Relaxed surfaces of Ca2Cd2P3 (C2/m)

Miller indices refer to the conventional cell with roughly a = 15.7 Å, b = 4.2 Å, c = 11.6 Å, beta = 126.5°. A slab's termination, or an adsorbate's site, needn't be the most stable one. Unless it was free, the lattice is the bulk crystal's, which may come from another functional.

A (10-1) slab (8 Ca, 8 Cd and 12 P atoms), relaxed in r2SCAN:
28
Lattice="4.2479 0 0 0 12.832 0 0 0 26.1723" pbc="T T F"
Cd 0 5.334 8.026
P 0 7.936 8.148
P 2.124 3.823 8.225
Ca 0 10.753 8.848
Ca 0 2.031 9.12
Cd 2.124 7.409 9.313
P 2.124 12.633 9.709
Cd 2.124 4.028 10.782
P 2.124 10.64 10.805
Ca 0 8.593 11.511
P 2.124 6.649 11.843
P 0 2.896 11.943
Ca 0 0.033 12.071
Cd 0 5.396 12.71
Cd 2.124 10.521 13.462
Ca 2.124 3.052 14.102
P 2.124 0.189 14.229
P 0 9.268 14.33
Ca 2.124 7.324 14.662
P 0 5.277 15.367
Cd 0 11.889 15.39
P 0 3.283 16.464
Cd 0 8.507 16.859
Ca 2.124 1.053 17.053
Ca 2.124 5.163 17.324
P 0 12.093 17.947
P 2.124 7.981 18.024
Cd 2.124 10.583 18.146

A (111) slab (12 Ca, 12 Cd and 18 P atoms), relaxed in r2SCAN:
42
Lattice="8.0993 0 0 -2.5343 11.1249 0 0 0 24.9082" pbc="T T F"
Ca 4.251 7.504 8.015
Cd 3.24 10.558 8.131
P 4.743 1.694 8.362
Cd 6.739 3.19 8.547
P 1.513 8.623 8.477
P 5.584 9.79 8.64
Ca 2.496 0.072 8.723
P 6.087 5.66 8.988
P 1.026 2.63 9.29
Ca 3.497 4.094 9.285
P 2.173 6.901 9.77
Cd 0.348 5.071 10.083
Cd 7.759 0.629 10.194
Ca -0.77 8.212 10.396
Cd 4.55 1.481 11.04
Ca 3.001 9.412 11.151
Cd 5.516 5.58 11.515
P 0.163 10.754 11.771
P 3.783 3.771 12.141
Ca 1.28 2.425 12.253
P 6.644 0.749 12.455
P 5.099 7.968 12.453
Ca 2.363 6.291 12.655
P -0.139 4.945 12.768
P 0.946 9.088 13.137
Cd 6.227 3.137 13.393
Ca -1.892 10.43 13.757
Cd -0.907 7.235 13.868
Ca 4.414 0.504 14.513
Cd 3.984 8.088 14.714
Cd 3.295 3.645 14.825
P 1.47 1.816 15.138
Ca 0.146 4.623 15.623
P 2.618 6.087 15.619
P 5.656 3.056 15.92
Ca 1.147 8.644 16.185
P 3.624 10.052 16.269
P 2.13 0.094 16.431
Cd 5.004 5.527 16.361
P -1.1 7.023 16.546
Cd 5.968 9.284 16.777
Ca 7.492 1.212 16.893

A (100) slab (8 Ca, 8 Cd and 12 P atoms), relaxed in r2SCAN:
28
Lattice="4.2479 0 0 0 11.6914 0 0 0 28.1253" pbc="T T F"
Ca 0 7.261 7.89
P 0 4.642 8.861
P 2.124 8.502 9.089
Ca 2.124 2.502 9.709
Cd 2.124 5.903 9.829
P 0 0.677 10.066
Cd 0 9.795 10.15
Cd 0 4.389 11.547
P 0 1.793 12.028
Cd 2.124 8.087 12.032
Ca 2.124 11.412 12.357
P 2.124 5.546 12.562
P 0 9.3 12.833
Ca 2.124 2.898 13.862
Ca 0 6.604 14.264
P 2.124 0.203 15.292
P 0 3.956 15.564
Ca 0 9.782 15.768
Cd 0 1.415 16.094
P 2.124 7.709 16.097
Cd 2.124 5.113 16.579
Cd 2.124 11.399 17.975
P 2.124 8.825 18.059
Cd 0 3.599 18.296
Ca 0 7 18.416
P 0 1 19.037
P 2.124 4.86 19.264
Ca 2.124 2.241 20.235

A (001) slab (8 Ca, 8 Cd and 12 P atoms), relaxed in r2SCAN with the first 15 atoms held:
28
Lattice="4.2479 0 0 -2.1239 7.8159 0 0 0 33.1906" pbc="T T F"
Cd 0 0.343 11.745
P 2.124 5.58 13.025
P 0 2.236 13.491
Cd 2.124 7.473 14.771
Ca 0 4.791 14.889
Cd 2.124 2.062 15.014
P 0 7.528 16.258
P 2.124 3.918 16.933
Ca 0 1.412 17.61
Ca 0 5.51 18.329
P 2.124 3.003 19.006
P 2.124 7.209 19.681
Cd 2.124 4.859 20.925
Ca 0 2.13 21.05
Cd 0 7.264 21.168
P 0 4.429 7.669
Ca 2.124 2.625 8.272
Ca 2.124 6.02 8.942
P 0 3.855 9.84
P 2.124 0.263 10.104
Cd 0 5.824 11.542
Ca 2.124 3.005 11.693
P 0 4.714 22.417
P 2.124 1.324 22.966
Ca 2.124 3.907 24.098
Cd 0 0.408 24.155
Cd 0 6.203 24.658
P 2.124 6.336 25.891
